Relaxed surfaces of V10Ge3Si3 (Fmm2)

Miller indices refer to the conventional cell with roughly a = 4.7 Å, b = 13.4 Å, c = 13.4 Å. A slab's termination, or an adsorbate's site, needn't be the most stable one. Unless it was free, the lattice is the bulk crystal's, which may come from another functional.

A (111) slab (9 Ge, 9 Si and 30 V atoms, net moment 4.3 μB), relaxed in r2SCAN with the first 16 atoms held:
48
Lattice="7.0997 0 0 0.7881 7.0653 0 0 0 26.6117" pbc="T T F"
V 2.042 2.474 11.513
Ge 6.9 6.117 11.89
V 4.815 1.237 12.134
Si 2.562 0.123 12.246
V 6.463 3.657 12.243
V 2.042 5.041 12.367
Si 4.011 3.538 12.6
V 0.296 0.922 12.99
V 4.815 5.659 13.605
Ge 1.09 3.072 14.001
V 3.097 1.569 14.248
V 5.682 2.959 14.339
Si 2.562 6.484 14.362
V 7.396 5.398 14.479
Ge 5.323 0.49 14.718
V 3.097 4.126 15.099
V 3.48 3.841 7.51
Ge 0.494 0.437 7.707
Si 4.111 1.489 7.81
V 1.074 5.012 7.915
V 6.302 2.644 8.069
Si 5.535 4.973 8.323
V 3.48 6.429 8.311
V 1.867 2.295 8.764
V 5.563 0.036 9.291
Ge 2.625 4.445 9.856
V 4.667 2.97 9.99
V 7.234 4.375 10.03
Si 3.369 0.865 10.102
V 1.876 6.799 10.271
Ge 6.883 1.887 10.513
V 4.67 5.553 10.843
V 0.465 1.047 15.788
Ge 5.342 4.721 16.093
V 4.028 6.902 16.333
Si 1.75 5.737 16.497
V 4.935 2.235 16.56
V 0.469 3.633 16.643
Si 2.486 2.166 16.736
V 6.652 6.561 17.305
V 3.246 4.286 17.807
V 1.638 0.2 18.252
Ge 6.616 1.62 18.392
V 5.909 4.016 18.549
V 3.953 1.603 18.655
Si 1.025 5.13 18.796
Ge 4.592 6.178 18.888
V 1.655 2.78 19.056

A (135) slab (15 Ge, 15 Si and 50 V atoms, net moment 3.2 μB), relaxed in r2SCAN with the first 24 atoms held:
80
Lattice="9.7624 0 0 1.1647 10.5252 0 0 0 24.1181" pbc="T T F"
Si 7.488 8.732 10.332
Si 9.485 0.172 10.502
V 10.076 5.455 10.465
V 4.843 9.315 10.639
V 3.813 2.801 11.413
Si 7.765 1.426 11.535
V 8.34 6.721 11.508
Ge 1.165 3.406 11.686
V 5.529 0.301 11.885
V 5.868 5.125 12.012
Ge 0.972 7.309 12.046
V 2.449 9.389 11.979
V 2.784 5.264 12.127
Ge 4.242 7.321 12.057
V 9.088 9.496 12.068
V 8.279 3.79 12.228
Si 2.884 0.714 12.398
V 6.637 7.962 12.531
Si 6.046 2.679 12.568
V 0.24 1.297 12.705
V 10.137 5.308 13.479
Si 4.326 3.933 13.601
V 4.9 9.228 13.574
Ge 7.488 5.913 13.752
Si 6.077 6.792 7.349
V 5.581 1.38 7.414
Ge 9.01 9.227 7.393
V 1.707 8.486 7.476
Ge 1.455 2.371 7.801
Ge 7.799 2.376 7.778
V 2.873 0.217 7.941
V 3.682 5.832 7.88
V 6.09 4.383 7.959
V 9.646 0.378 8.106
V 9.381 4.315 8.063
Si 4.265 8.225 8.12
V 6.526 9.218 8.099
Si 1.119 6.257 8.275
V 3.905 2.875 8.392
V 8.297 6.931 8.514
V 7.254 0.351 9.361
V 2.043 4.209 9.395
Si 2.635 9.455 9.481
Ge 4.613 0.861 9.645
V 10.125 8.355 9.743
V 9.281 2.616 9.897
V 5.792 6.947 9.913
V 6.229 2.77 10.045
Ge 4.417 4.795 9.995
Ge 7.644 4.891 9.951
V 2.831 7.015 9.983
V 1.967 1.294 10.168
V 2.08 2.797 13.943
V 7.609 1.36 14.052
V 2.384 7.62 14.114
Ge 10.558 9.835 14.095
V 4.511 1.482 14.178
V 9.205 7.709 14.209
Ge 7.336 9.744 14.154
Si 9.202 3.25 14.428
V 4.832 6.272 14.355
Si 2.578 5.171 14.622
V 3.173 10.481 14.626
V 6.574 3.733 14.742
V 0.146 1.267 15.646
V 6.692 7.708 15.612
Ge 4.095 8.43 15.882
V 4.18 3.727 15.996
V 8.481 5.365 16.003
Si 0.958 6.406 15.981
V 5.641 10.356 16.047
V 1.133 3.87 16.116
V 8.891 10.221 16.138
V 1.493 8.82 16.228
Ge 2.589 1.737 16.303
Ge 6.043 1.739 16.305
V 8.258 2.756 16.617
Si 5.973 5.396 16.565
V 3.547 6.121 16.617
Si 8.894 7.818 16.774

A (153) slab (15 Ge, 15 Si and 50 V atoms, net moment 4.2 μB), relaxed in r2SCAN with the first 24 atoms held:
80
Lattice="9.7555 0 0 -1.1519 10.5266 0 0 0 24.1492" pbc="T T F"
Ge 1.575 5.836 10.352
Si 4.732 3.866 10.516
V 4.119 9.146 10.502
V 8.667 5.287 10.667
V 8.824 1.217 11.415
Si 3.011 2.614 11.55
V 2.415 7.907 11.525
Ge 6.169 0.644 11.713
V 0.789 3.734 11.913
V 6.269 5.215 12.001
V -0.045 9.434 12.011
V 3.207 5.056 12.125
Ge 4.809 7.267 12.054
Si 8.081 7.25 12.068
V 6.648 9.282 12.144
V 3.504 0.232 12.192
Ge 7.889 3.333 12.42
Si 1.291 1.363 12.583
V 0.678 6.643 12.569
V 5.225 2.785 12.734
V 4.231 9.241 13.482
Si 9.326 0.111 13.617
V 8.729 5.404 13.593
Ge 1.575 8.668 13.781
Si 0.164 7.768 7.35
V 0.797 2.645 7.434
Ge 3.103 5.373 7.432
V 5.586 6.041 7.478
Ge 3.034 1.683 7.772
Si 6.428 1.67 7.927
V 7.557 8.743 7.891
V 7.834 3.802 7.957
V 0.255 10.146 8.019
V 4.9 3.656 8.122
V 0.6 5.33 8.082
V 3.388 10.26 8.115
Si 8.113 6.342 8.157
Ge 4.961 8.334 8.218
V 8.856 1.173 8.421
V 2.34 7.722 8.555
V 2.503 3.668 9.358
V 5.891 10.392 9.436
Si 6.477 5.116 9.509
Ge -0.149 3.184 9.667
V 4.228 6.205 9.764
V 4.521 1.415 9.903
V -0.131 7.654 9.93
V 6.689 7.549 10.027
Si 1.722 9.688 9.986
Ge 8.269 9.774 10.001
V 1.486 1.254 10.056
V 6.96 2.742 10.164
V 7.087 1.241 13.977
V 2.836 2.735 14.059
Si 4.632 4.737 14.116
V 6.226 6.936 14.114
V -0.228 2.553 14.214
Ge 1.408 4.844 14.164
V 3.299 6.842 14.215
V 8.671 8.281 14.33
Ge 4.429 0.793 14.459
Si 6.426 9.392 14.634
V 6.968 4.131 14.665
V 1.785 0.321 14.777
V 0.784 6.854 15.625
V 5.149 2.84 15.653
Ge 7.942 6.156 15.913
V 9.167 0.353 16.005
Si 4.797 8.157 15.986
V -0.268 4.205 16.075
V 2.973 4.32 16.133
V 2.552 9.179 16.057
V 6.183 0.165 16.172
Si 1.308 2.335 16.203
V 5.332 5.739 16.191
Ge 7.584 2.339 16.327
V 7.336 8.448 16.644
V 3.457 1.361 16.682
Ge 0.038 9.167 16.701
Si 2.988 6.733 16.778

A (115) slab (15 Ge, 15 Si and 50 V atoms, net moment 4.6 μB), relaxed in r2SCAN with the first 30 atoms held:
80
Lattice="7.1091 0 0 3.1736 13.0081 0 0 0 25.2484" pbc="T T F"
V 0.623 0.572 10.707
Ge 4.483 10.929 10.719
V 6.018 2.712 10.84
V 5.398 8.354 10.763
Si 7.515 4.747 10.913
V 9.098 11.282 10.882
Ge 3.174 7.248 11.081
Si 3.961 4.171 11.872
V 5.145 0.168 12.019
Si 6.728 6.66 12.06
V 8.22 8.685 12.146
V 1.763 3.067 12.204
Ge 2.651 0.478 12.254
V 6.485 10.833 12.251
V 3.662 9.457 12.609
V 1.903 5.768 12.675
Ge 6.845 1.746 13.015
V 6.158 4.397 13.002
V 4.444 6.537 13.136
V 3.824 12.179 13.059
V 4.35 2.099 13.178
Si 5.941 8.572 13.208
Ge 8.709 11.073 13.377
Si 2.387 7.997 14.168
V 3.571 3.993 14.315
Si 5.154 10.485 14.356
V 6.646 12.51 14.442
V 1.737 1.651 14.547
Ge 1.077 4.303 14.55
V 7.298 6.893 14.5
V 4.373 5.441 7.443
Si 3.082 9.829 7.379
Si 5.991 11.861 7.393
Ge 1.876 5.913 7.519
V 4.239 0.97 7.629
V 2.355 3.353 7.762
V 8.2 8.455 7.84
V 6.794 1.847 8.142
V 8.232 11.192 8.171
Ge 5.995 7.232 8.309
Si 1.946 0.886 8.392
V 7.049 4.619 8.519
V 3.528 7.542 8.489
V 5.346 9.746 8.458
Ge 4.775 3.365 8.636
V 3.604 11.948 8.605
Si 5.518 0.317 9.594
Si 1.201 2.806 9.791
V 2.689 4.845 9.846
V 2.763 9.326 9.786
V 8.021 7.02 9.907
V 6.441 12.3 9.919
Ge 7.368 9.718 9.982
V 3.484 1.933 10.343
V 5.246 5.614 10.251
V 6.028 0.292 14.932
V 7.428 9.603 15.027
V 6.253 2.937 15.348
Ge 5.307 5.524 15.286
V 4.615 8.212 15.341
V 2.796 5.94 15.446
V 2.875 10.365 15.427
Si 4.356 12.418 15.475
Ge 3.972 1.916 15.677
Si 7.905 11.865 16.553
V 1.93 3.307 16.67
V 2.032 7.746 16.692
V 5.642 10.619 16.742
V 7.316 5.479 16.811
Si 0.465 1.328 16.871
Ge 6.675 8.011 16.952
V 2.717 0.293 17.143
V 4.458 4.068 17.101
V 4.499 6.811 17.433
V 3.149 11.882 17.479
V 5.293 1.166 17.648
Ge 3.682 9.336 17.75
V 8.292 9.846 17.758
Si 6.672 3.346 17.875
Ge 2.478 5.442 17.952

A (151) slab (15 Ge, 15 Si and 50 V atoms, net moment 4.6 μB), relaxed in r2SCAN with the first 30 atoms held:
80
Lattice="7.0997 0 0 -3.159 13.0117 0 0 0 25.2661" pbc="T T F"
V 2.83 1.054 10.733
Ge 3.455 3.712 10.713
V 4.407 6.271 10.753
V -2.074 11.926 10.846
V 0.947 3.407 10.897
Si -0.597 9.891 10.909
Ge 2.164 7.398 11.091
Ge 2.953 10.473 11.877
V 0.151 1.477 12.057
V 0.08 5.934 12.096
Si -1.385 7.98 12.058
V 5.461 3.798 12.233
V 0.726 11.599 12.222
Si 4.799 1.155 12.25
V 2.661 5.167 12.59
V 0.868 8.899 12.698
V -1.905 10.242 13.031
Ge -1.281 12.9 13.011
V 2.83 2.448 13.052
V 3.449 8.103 13.144
Si 4.926 6.068 13.208
V 3.311 12.595 13.195
Ge 0.588 3.575 13.39
Ge 1.376 6.65 14.175
V 5.603 2.111 14.394
Si 4.138 4.157 14.357
V 2.515 10.665 14.355
V -0.85 7.776 14.52
Si 0.063 10.343 14.549
V 0.726 12.987 14.531
Ge 2.093 4.832 7.296
Si 4.984 2.768 7.396
V 3.31 9.196 7.437
V 6.371 0.63 7.598
Si 0.869 8.716 7.632
V 1.318 11.246 7.758
V 0.053 6.185 7.886
V -1.306 12.732 8.107
V 0.078 3.524 8.202
Ge 4.975 7.425 8.278
Si 4.096 0.738 8.409
V 4.392 4.896 8.478
V 2.505 7.131 8.511
V -1.062 10.011 8.518
V 2.619 2.703 8.589
Ge 3.746 11.262 8.649
Ge 0.588 1.32 9.581
V 1.702 5.317 9.782
V 1.662 9.782 9.829
Si 0.196 11.832 9.797
V 5.406 2.359 9.938
V -0.107 7.603 9.901
Si -0.758 4.923 9.996
V 4.244 9.001 10.233
V 2.45 12.735 10.364
V 1.081 1.341 14.931
V -0.711 5.047 15.045
Ge 4.275 9.136 15.292
V -1.84 11.689 15.344
V 1.867 4.265 15.448
V 3.638 6.428 15.362
Si 3.345 2.216 15.478
V 1.749 8.753 15.47
Ge 2.967 12.729 15.684
Ge -0.232 2.79 16.621
V 0.902 11.316 16.631
V 4.593 4.058 16.752
V 0.987 6.938 16.755
V -0.791 9.156 16.785
Si 2.606 0.294 16.866
Si -1.441 6.672 16.863
V 3.447 10.583 17.118
V 4.845 1.298 17.158
V 3.502 7.834 17.431
V 2.191 2.775 17.508
V 0.334 0.413 17.675
V 0.128 4.9 17.78
Ge 2.648 5.332 17.767
Si -1.427 11.277 17.874
Ge 1.469 9.224 17.981

A (111) slab (9 Ge, 9 Si and 30 V atoms, net moment 4.7 μB), relaxed in r2SCAN with the first 18 atoms held:
48
Lattice="7.0997 0 0 0.7881 7.0653 0 0 0 26.6431" pbc="T T F"
V 1.873 2.331 10.898
V 5.603 0.002 11.513
Ge 2.667 4.48 11.909
V 4.673 2.978 12.156
V 7.258 4.367 12.246
Si 3.35 0.827 12.27
V 1.873 6.806 12.387
Ge 6.9 1.898 12.626
V 4.673 5.534 13.007
V 2.042 2.474 13.653
Ge 6.9 6.117 14.03
V 4.815 1.237 14.274
Si 2.562 0.123 14.386
V 6.463 3.657 14.383
V 2.042 5.041 14.507
Si 4.011 3.538 14.74
V 0.296 0.922 15.131
V 4.815 5.659 15.745
V 7.123 1.307 7.521
Ge 4.207 5.812 7.742
Si 4.866 2.207 7.838
V 1.712 5.926 7.928
V 6.209 4.28 8.122
V 2.608 1.03 8.344
Ge 1.414 3.291 8.26
V 6.199 6.948 8.813
V 3.63 3.84 9.342
Ge 0.544 0.427 9.886
V 6.384 2.64 10.013
Si 4.167 1.554 10.133
V 0.943 5.026 10.07
V 3.601 6.457 10.303
Si 5.572 4.928 10.539
Ge 1.108 3.092 16.109
V 3.114 1.565 16.34
Si 2.53 6.468 16.524
V 5.68 3.004 16.563
V 7.402 5.406 16.656
Ge 5.357 0.527 16.769
V 3.091 4.184 17.31
V 0.488 1.069 17.853
V 4.075 7.014 18.321
Ge 5.28 4.742 18.403
V 0.476 3.731 18.566
V 4.937 2.108 18.71
Si 2.479 2.222 18.791
Si 1.827 5.807 18.82
V 6.672 6.731 19.141

A (011) slab (9 Ge, 9 Si and 30 V atoms, net moment 1.4 μB), relaxed in r2SCAN with the first 18 atoms held:
48
Lattice="4.731 0 0 0 9.4739 0 0 0 28.782" pbc="T T F"
Ge 0 0.035 12.028
Ge 2.365 3.165 12.017
V 2.365 5.622 12.571
V 0 7.015 12.575
V 2.365 0.902 13.088
V 0 2.331 13.096
Si 0 4.763 13.617
Ge 2.365 7.911 13.623
V 2.365 3.716 14.475
V 0 8.969 14.492
Si 1.183 1.601 15.194
Si 3.548 1.601 15.194
V 1.171 6.308 15.164
V 3.56 6.308 15.164
V 0 3.717 15.867
V 2.365 8.975 15.921
Ge 2.365 4.764 16.765
Ge 0 7.895 16.754
Ge 0 7.707 7.161
V 0 0.644 8.018
V 2.365 2.338 8.057
V 2.365 7.081 8.365
V 0 5.631 8.455
Ge 0 3.148 8.713
Si 2.365 0.036 8.904
V 2.365 4.235 9.684
V 0 8.45 9.711
V 1.188 1.59 10.444
V 3.543 1.59 10.444
Si 1.188 6.339 10.468
Si 3.543 6.339 10.468
V 0 4.209 11.172
V 2.365 8.457 11.172
V 0 0.871 17.309
V 2.365 2.266 17.314
V 0 5.659 17.883
V 2.365 7.037 17.895
Si 2.365 0 18.337
Ge 0 3.189 18.311
V 0 8.399 19.203
V 2.365 4.25 19.289
V 1.168 1.558 19.848
V 3.563 1.558 19.848
Si 1.192 6.362 20.095
Si 3.539 6.362 20.095
V 0 4.129 20.582
V 2.365 8.612 20.62
Ge 0 0.016 21.509

A (133) slab (12 Ge, 12 Si and 40 V atoms, net moment 3.9 μB), relaxed in r2SCAN with the first 24 atoms held:
64
Lattice="9.4739 0 0 4.7299 8.5322 0 0 0 24.9" pbc="T T F"
V 3.837 3.827 10.783
V 5.214 6.564 10.943
V 7.881 7.978 10.977
Si 12.589 7.952 10.995
V 0.49 0.793 11.068
V 8.558 3.54 11.213
Ge 9.425 6.096 11.645
Ge 11.022 3.243 11.658
V 11.918 5.792 12.1
V 5.742 0.029 12.212
V 3.151 1.394 12.277
Si 7.859 1.387 12.308
V 5.744 2.77 12.367
V 7.129 5.503 12.533
Ge 6.294 8.069 12.949
Si 4.697 5.214 12.967
V 13.311 7.762 13.41
V 9.958 1.967 13.57
V 3.151 3.38 13.603
Si 7.859 3.354 13.622
V 9.964 4.728 13.694
V 8.558 7.475 13.84
Ge 4.695 1.498 14.272
Ge 11.022 7.178 14.285
V 11.64 6.59 7.523
Ge 6.413 0.575 7.588
Si 9.33 5.923 7.785
Si 3.125 4.041 8.157
V 7.74 3.836 8.322
V 8.774 8.346 8.341
V 5.163 2.683 8.408
V 5.2 5.574 8.519
V 13.28 8.193 8.707
Ge 9.482 2.22 9.008
Ge 6.329 7.958 8.956
V 2.52 1.923 9.469
V 10.494 4.531 9.503
V 7.84 5.931 9.637
Si 12.567 5.938 9.674
V 10.502 7.421 9.696
V 7.164 1.596 9.94
Ge 6.267 4.139 10.33
Si 4.707 1.299 10.37
V 7.194 1.184 14.718
V 5.772 3.958 14.896
Si 7.879 5.348 14.938
V 3.166 5.366 14.928
V 5.766 6.718 15.008
V 2.423 0.831 15.173
Si 9.466 0.563 15.471
Ge 11.05 3.433 15.603
V 8.551 3.092 15.939
V 9.997 5.796 16.135
V 12.574 7.45 16.258
V 5.267 0.116 16.368
V 3.88 2.85 16.446
Si 7.939 7.226 16.503
Ge 6.296 2.435 17.006
Ge 4.525 5.455 17.029
V 7.005 4.892 17.136
V 5.658 7.828 17.313
V 8.154 0.914 17.476
V 10.426 1.834 17.5
Si 3.121 0.784 17.685

A (001) slab (6 Ge, 6 Si and 20 V atoms, net moment 0.6 μB), relaxed in r2SCAN with the first 13 atoms held:
32
Lattice="4.731 0 0 -2.3655 6.704 0 0 0 26.5857" pbc="T T F"
V 2.365 2.33 11.237
V 0 4.374 11.237
V 1.194 0 12.57
V 3.537 0 12.57
Ge 0 2.223 12.612
Ge 2.365 4.481 12.612
V 2.365 2.358 13.974
V 0 4.346 13.974
Ge 2.365 0 14.816
V 0 1.353 14.99
V 2.365 5.351 14.99
Si -1.183 3.352 15.959
Si 1.183 3.352 15.959
V 0 2.492 7.355
V 2.365 4.213 7.356
Ge 0 0 7.738
V 2.365 1.349 8.329
V 0 5.354 8.327
Si -1.182 3.351 9.31
Si 1.182 3.351 9.31
V 0 1.292 10.191
V 2.365 5.409 10.188
Si 0 6.703 10.398
V 2.365 1.343 16.905
V 0 5.369 16.928
Si 2.365 6.701 16.998
V 0 2.31 17.985
V 2.365 4.389 17.984
V -1.203 6.686 19.101
V 1.203 6.686 19.101
Ge 2.365 2.184 19.328
Ge 0 4.49 19.346

A (131) slab (12 Ge, 12 Si and 40 V atoms, net moment 6.4 μB), relaxed in r2SCAN with the first 22 atoms held:
64
Lattice="7.0997 0 0 2.3644 9.4717 0 0 0 27.1731" pbc="T T F"
V 5.603 2.898 11.616
V 2.83 4.282 11.613
V 7.18 9.347 11.751
V 1.085 2.233 12.242
V 5.461 7.308 12.403
V 2.661 8.723 12.417
Si 2.562 0.275 12.797
V 7.251 5.013 12.795
Si 4.799 4.748 13.061
V 2.83 6.197 13.524
Ge 6.112 1.074 13.594
Ge 7.688 7.372 13.579
V 3.885 2.25 13.656
Ge 1.878 3.704 14.106
V 6.47 3.453 14.358
Si 4.138 8.171 14.376
V 1.254 1.13 14.77
V 6.391 9.218 14.773
V 5.603 6.196 14.908
V 8.972 8.554 15.399
V 3.885 4.157 15.56
V 8.184 5.572 15.574
Ge 2.098 7.198 7.308
V 7.026 8.453 7.605
Ge 2.589 0.408 7.8
V 0.094 0.329 8.001
Si 5.031 5.073 7.966
V 4.36 7.4 8.474
V 6.359 2.936 8.616
V 7.192 6.087 8.567
V 2.642 5.404 9.102
V 4.624 0.928 9.273
V 1.851 2.267 9.32
Si 4.095 3.425 9.449
V 8.798 8.191 9.634
Si 6.324 7.853 9.975
Ge 6.87 1.044 10.437
Ge 7.691 4.221 10.378
V 4.371 9.333 10.399
V 5.429 5.353 10.544
Ge 3.447 6.853 10.947
Si 3.362 1.867 11.216
V 8.044 6.593 11.202
V 5.665 1.878 15.952
Si 3.337 6.581 15.957
Si 3.224 1.592 16.216
V 1.293 3.093 16.654
Ge 6.919 7.402 16.732
Ge 6.114 4.227 16.806
V 4.709 8.595 16.763
Ge 0.347 0.61 17.201
V 4.917 0.268 17.523
Si 2.603 5.025 17.725
V 4.839 6.194 17.862
V 2.065 7.511 17.903
V 4.035 3.011 18.025
V 6.587 2.411 18.649
V 7.439 5.528 18.57
V 2.366 1.051 18.693
Si 1.677 3.374 19.215
V 6.542 8.134 19.159
Si 4.092 8.098 19.263
V 9.118 9.459 19.603
Ge 4.593 1.264 19.866

A (031) slab (15 Ge, 15 Si and 50 V atoms, net moment 1.3 μB), relaxed in r2SCAN with the first 24 atoms held:
80
Lattice="4.731 0 0 0 21.1716 0 0 0 24.4424" pbc="T T F"
V 0 2.094 10.419
V 0 12.21 10.635
V 0 9.073 10.654
Ge 2.365 16.968 10.803
Si 0 19.112 11.519
V 2.365 2.739 11.695
V 2.365 5.838 11.699
V 2.365 12.835 11.88
V 0 16.704 12.142
V 1.171 0.015 12.212
V 3.56 0.015 12.212
Ge 0 7.108 12.236
Si 1.183 10.64 12.225
Si 3.548 10.64 12.225
Ge 0 14.173 12.214
V 0 4.591 12.319
V 2.365 8.443 12.539
V 2.365 15.422 12.774
V 2.365 18.559 12.755
Ge 0 2.146 12.923
Si 2.365 4.29 13.639
V 0 9.088 13.815
V 0 12.187 13.819
V 0 19.184 14
Si 0 6.405 7.27
V 2.365 11.173 7.552
V 2.365 14.332 7.575
V 2.365 0.105 7.775
Ge 0 1.528 7.782
Ge 0 15.632 7.82
V 0 4.057 7.977
Si 1.2 19.056 7.96
Si 3.531 19.056 7.96
V 1.221 8.411 8.087
V 3.51 8.411 8.087
V 0 13.109 8.322
V 2.365 16.858 8.341
V 2.365 5.874 8.453
Ge 0 10.591 8.479
V 2.365 2.715 8.573
Si 2.365 12.783 9.412
V 0 17.566 9.547
V 0 20.673 9.487
V 0 6.496 9.808
V 2.365 10.341 9.992
Si 1.188 4.302 10.109
Si 3.543 4.302 10.109
V 1.175 14.863 10.075
V 3.556 14.863 10.075
Ge 2.365 0.761 10.154
Ge 2.365 7.781 10.17
V 2.365 19.411 10.224
V 2.365 1.896 14.249
Ge 2.365 13.477 14.277
Si 1.187 16.973 14.34
Si 3.544 16.973 14.34
Ge 2.365 20.536 14.305
V 1.173 6.336 14.356
V 3.558 6.336 14.356
V 2.365 10.936 14.464
V 0 14.768 14.649
V 0 3.737 14.912
V 0 0.585 15.018
Ge 2.365 8.471 15.069
Si 0 10.669 15.886
V 2.365 18.563 15.874
V 2.365 15.406 15.975
V 2.365 4.416 16.052
V 0 8.178 16.186
V 1.213 12.794 16.347
V 3.518 12.794 16.347
Si 1.201 2.229 16.5
Si 3.53 2.229 16.5
V 0 17.196 16.476
Ge 0 5.642 16.639
Ge 0 19.721 16.672
V 2.365 21.165 16.693
V 2.365 6.86 16.934
V 2.365 10.257 16.898
Ge 0 14.827 17.276

A (113) slab (12 Ge, 12 Si and 40 V atoms, net moment 2.5 μB), relaxed in r2SCAN with the first 25 atoms held:
64
Lattice="7.1091 0 0 -2.3613 9.4654 0 0 0 26.7411" pbc="T T F"
Si -1.168 5.472 10.999
Ge 1.077 1.005 11.265
V 3.824 9.008 11.728
V 0.189 3.529 11.845
Si 2.387 4.681 11.79
Ge 1.599 7.857 11.769
Ge 5.27 2.051 12.311
V 2.776 2.354 12.555
Si 5.154 7.049 12.577
V 4.584 4.626 12.942
V 0.329 6.035 12.956
V -0.463 8.993 13.151
V 2.87 6.669 13.59
V 4.449 0.164 13.787
V 0.162 1.587 13.774
V 1.997 3.916 14.117
Si 4.367 8.626 14.154
Ge -0.497 4.159 14.42
Ge 2.387 1.546 14.924
V 4.611 2.696 14.884
Si 0.812 7.835 14.945
V -1.385 6.684 15
Ge 3.696 5.205 15.466
Si 5.941 0.738 15.732
V 1.202 5.508 15.71
V 5.833 0.545 7.539
V 5.28 3.388 7.62
V 0.729 4.942 7.617
Si 0.496 2.316 7.659
V 2.796 7.063 7.752
Ge 0.272 7.426 8.01
Ge 3.145 4.726 8.471
V 5.471 5.849 8.638
V 1.711 0.404 8.746
Si 3.884 1.617 8.689
Ge 4.492 8.359 9.088
V 1.988 8.657 9.349
Si -0.349 3.838 9.445
V 6.173 1.463 9.779
V 1.908 2.899 9.799
V 1.102 5.835 9.981
V 4.426 3.553 10.4
V 3.669 6.469 10.595
V -0.64 7.915 10.604
V 3.569 0.753 10.978
V 3.017 7.762 16.107
V -1.254 9.187 16.125
V 0.326 2.665 16.338
V 3.675 0.35 16.743
V 2.871 3.309 16.942
V 5.692 4.75 16.951
Si 5.116 2.367 17.284
V 0.408 7.083 17.316
Ge 5.022 7.334 17.619
V 3.101 5.821 17.981
V 6.42 0.365 18.089
Si 1.627 1.456 18.121
Ge 0.908 4.632 18.096
Ge 2.126 8.25 18.718
V -0.401 8.674 18.932
V 3.969 1.269 19.079
V -0.487 2.759 19.098
Si 4.284 3.878 19.075
V -1.11 5.703 19.188
